Relaxed surfaces of CaSrSi (Pnma)

Miller indices refer to the conventional cell with roughly a = 10.4 Å, b = 5.2 Å, c = 7.4 Å. A slab's termination, or an adsorbate's site, needn't be the most stable one. Unless it was free, the lattice is the bulk crystal's, which may come from another functional.

A (201) slab (12 Ca, 12 Si and 12 Sr atoms), relaxed in r2SCAN:
36
Lattice="5.2283 0 0 0 18.142 0 0 0 26.2608" pbc="T T F"
Sr 1.307 6.899 7.703
Ca 3.921 2.191 7.819
Sr 3.921 11.448 7.76
Ca 1.307 15.81 7.877
Si 1.307 3.706 8.765
Si 3.921 17.31 8.783
Si 3.921 8.415 8.885
Si 1.307 12.943 8.898
Sr 1.307 0.713 9.883
Sr 3.921 5.232 9.884
Ca 1.307 9.882 9.974
Ca 3.921 14.455 9.951
Ca 1.307 3.704 12.045
Ca 3.921 8.297 11.97
Sr 1.307 12.951 12.085
Sr 3.921 17.451 12.139
Si 3.921 5.225 13.064
Si 1.307 9.764 13.056
Si 1.307 0.853 13.197
Si 3.921 14.455 13.205
Sr 1.307 6.768 14.121
Ca 3.921 2.373 14.216
Sr 3.921 11.269 14.176
Ca 1.307 15.923 14.291
Ca 1.307 9.765 16.31
Ca 3.921 14.338 16.287
Sr 1.307 0.845 16.377
Sr 3.921 5.364 16.378
Si 3.921 11.276 17.362
Si 1.307 15.805 17.376
Si 3.921 2.372 17.496
Si 1.307 6.91 17.478
Ca 1.307 3.886 18.442
Ca 3.921 8.41 18.384
Sr 1.307 12.772 18.5
Sr 3.921 17.32 18.557

A (011) slab (12 Ca, 12 Si and 12 Sr atoms), relaxed in r2SCAN:
36
Lattice="9.0681 0 0 0 10.4668 0 0 0 26.1902" pbc="T T F"
Sr 0.725 6.549 7.608
Sr 5.259 9.151 7.608
Ca 0.811 1.285 7.921
Ca 5.345 3.948 7.921
Si 6.899 1.306 8.849
Si 2.365 3.928 8.849
Si 6.741 6.551 8.761
Si 2.207 9.149 8.761
Ca 3.717 6.536 9.832
Ca 8.251 9.164 9.832
Sr 3.873 1.299 9.956
Sr 8.407 3.934 9.956
Sr 6.73 6.58 11.984
Sr 2.196 9.12 11.984
Ca 6.903 1.257 12.057
Ca 2.369 3.976 12.057
Si 3.708 6.538 13.038
Si 8.242 9.162 13.038
Si 3.89 1.305 13.152
Si 8.424 3.929 13.152
Ca 0.695 6.491 14.133
Ca 5.229 9.209 14.133
Sr 0.868 1.347 14.206
Sr 5.402 3.887 14.206
Sr 3.725 6.533 16.234
Sr 8.259 9.167 16.234
Ca 3.881 1.302 16.358
Ca 8.415 3.931 16.358
Si 0.699 6.539 17.342
Si 5.233 9.161 17.342
Si 0.857 1.317 17.429
Si 5.391 3.916 17.429
Ca 6.786 6.519 18.269
Ca 2.252 9.181 18.269
Sr 6.873 1.316 18.582
Sr 2.339 3.917 18.582

A (301) slab (16 Ca, 16 Si and 16 Sr atoms), relaxed in r2SCAN with the first 18 atoms held:
48
Lattice="5.2283 0 0 0 24.5684 0 0 0 28.7985" pbc="T T F"
Si 1.307 5.498 12.375
Ca 1.307 23.919 12.424
Ca 1.307 11.795 12.499
Si 3.921 1.03 13.167
Sr 3.921 7.168 13.196
Sr 3.921 19.626 13.278
Sr 1.307 2.727 13.931
Sr 1.307 15.185 14.013
Si 1.307 21.323 14.042
Ca 3.921 10.558 14.71
Si 3.921 16.855 14.834
Ca 3.921 23.002 14.786
Si 1.307 12.201 15.531
Ca 1.307 6.054 15.58
Ca 1.307 18.498 15.655
Si 3.921 7.733 16.324
Sr 3.921 1.761 16.434
Sr 3.921 13.871 16.353
Sr 1.307 1.462 7.549
Ca 3.921 21.592 8.519
Si 3.921 3.166 8.623
Si 1.307 23.224 9.203
Ca 1.307 4.54 9.37
Ca 1.307 17.206 9.363
Sr 3.921 12.929 10.025
Si 3.921 18.828 10.002
Sr 3.921 0.367 10.056
Sr 1.307 8.551 10.778
Sr 1.307 20.535 10.826
Si 1.307 14.577 10.885
Ca 3.921 3.783 11.597
Si 3.921 10.155 11.686
Ca 3.921 16.265 11.658
Si 1.307 3.457 17.211
Sr 1.307 9.483 17.169
Sr 1.307 21.886 17.173
Ca 3.921 5.035 17.767
Ca 3.921 17.325 17.879
Si 3.921 23.591 18.032
Ca 1.307 0.641 18.71
Ca 1.307 12.937 18.668
Si 1.307 18.982 18.696
Si 3.921 14.626 19.442
Sr 3.921 20.647 19.622
Sr 3.921 8.686 19.826
Si 1.307 10.43 20.272
Sr 1.307 16.244 20.356
Ca 3.921 12.059 20.947

A (100) slab (8 Ca, 8 Si and 8 Sr atoms), relaxed in r2SCAN with the first 6 atoms held:
24
Lattice="5.2283 0 0 0 14.8182 0 0 0 25.9411" pbc="T T F"
Sr 1.307 7.313 12.933
Sr 1.307 14.722 12.933
Ca 1.307 3.616 13.008
Si 3.921 5.453 12.965
Ca 1.307 11.025 13.008
Si 3.921 12.862 12.965
Sr 1.307 3.763 7.643
Si 3.921 5.678 7.899
Ca 1.307 7.365 7.959
Sr 3.921 10.939 10.283
Si 1.307 1.798 10.362
Sr 3.921 3.728 10.367
Ca 3.921 7.346 10.383
Si 1.307 9.164 10.406
Ca 3.921 0.192 10.47
Ca 3.921 3.541 15.401
Sr 3.921 0.027 15.527
Si 1.307 1.93 15.545
Si 1.307 9.387 15.549
Ca 3.921 11.229 15.55
Sr 3.921 7.61 15.703
Si 3.921 13.036 18.023
Ca 1.307 14.78 18.029
Sr 1.307 11.172 18.221
